Relaxed structures: P63/mmc Hf(10-11) on P-3m1 Ta2C(01-11)

1 cell of Hf(10-11) on 1 of Ta2C(01-11), with [1-210] along [2-1-10]; the film is strained by −1.9% and −2.5% in the plane and +1.8% along its normal. The learned potential PET-MAD placed the film on the substrate, for up to three pairs of terminations. DFT then relaxed up to 6 Å on each side of the interface, with the rest of the substrate held and the rest of the film rigid, and the same atoms of each slab alone.

The slab of P-3m1 Ta2C(01-11) alone (5 C and 10 Ta atoms), relaxed in r2SCAN+rVV10:
15
Lattice="3.1026 0 0 1.5513 5.6192 0 0 0 23.04" pbc="T T F"
C 3.103 5.227 6.728
Ta 3.105 1.061 6.77
Ta 1.551 3.74 7.029
Ta 3.103 5.383 9.031
C 1.551 3.861 9.148
Ta 3.101 2.329 9.327
Ta 1.551 4.098 11.332
C 3.103 2.57 11.52
Ta 1.551 1.042 11.708
Ta 3.108 2.812 13.694
C 1.562 1.275 13.877
Ta 1.567 5.366 14.039
Ta 1.575 1.426 16.018
Ta 3.129 4.093 16.293
C 1.576 5.579 16.367

The strained slab of P63/mmc Hf(10-11) alone (10 Hf atoms), relaxed in r2SCAN+rVV10:
10
Lattice="3.1026 0 0 1.5513 5.6192 0 0 0 23.04" pbc="T T F"
Hf 3.124 0.272 6.485
Hf 1.57 2.838 6.861
Hf 3.123 4.648 8.858
Hf 3.119 1.636 9.228
Hf 1.559 3.315 11.341
Hf 1.565 0.319 11.696
Hf 3.114 2.044 13.799
Hf 1.57 4.665 14.231
Hf 1.566 0.85 16.204
Hf 3.118 3.411 16.528
